Relaxed surfaces of InOI (Pmmn)

Miller indices refer to the conventional cell with roughly a = 3.7 Å, b = 4.1 Å, c = 9.2 Å. A slab's termination, or an adsorbate's site, needn't be the most stable one. Unless it was free, the lattice is the bulk crystal's, which may come from another functional.

A (001) slab (4 I, 4 In and 4 O atoms), relaxed in r2SCAN+rVV10:
12
Lattice="3.7871 0 0 0 4.0023 0 0 0 29.7714" pbc="T T F"
I 2.84 3.002 7.006
In 0.947 3.002 9.16
O 0.947 1.001 9.883
O 2.84 3.002 10.417
In 2.84 1.001 11.14
I 0.947 1.001 13.295
I 2.84 3.002 16.476
In 0.947 3.002 18.632
O 0.947 1.001 19.354
O 2.84 3.002 19.888
In 2.84 1.001 20.612
I 0.947 1.001 22.766

A (001) slab (6 I, 6 In and 6 O atoms), relaxed in r2SCAN+rVV10 with the first 6 atoms held:
18
Lattice="3.7871 0 0 0 4.0023 0 0 0 38.9862" pbc="T T F"
I 2.84 3.002 16.385
In 0.947 3.002 18.517
O 0.947 1.001 19.225
O 2.84 3.002 19.762
In 2.84 1.001 20.469
I 0.947 1.001 22.601
I 2.84 3.002 6.932
In 0.947 3.002 9.086
O 0.947 1.001 9.81
O 2.84 3.002 10.343
In 2.84 1.001 11.067
I 0.947 1.001 13.222
I 2.84 3.002 25.764
In 0.947 3.002 27.919
O 0.947 1.001 28.644
O 2.84 3.002 29.176
In 2.84 1.001 29.901
I 0.947 1.001 32.055
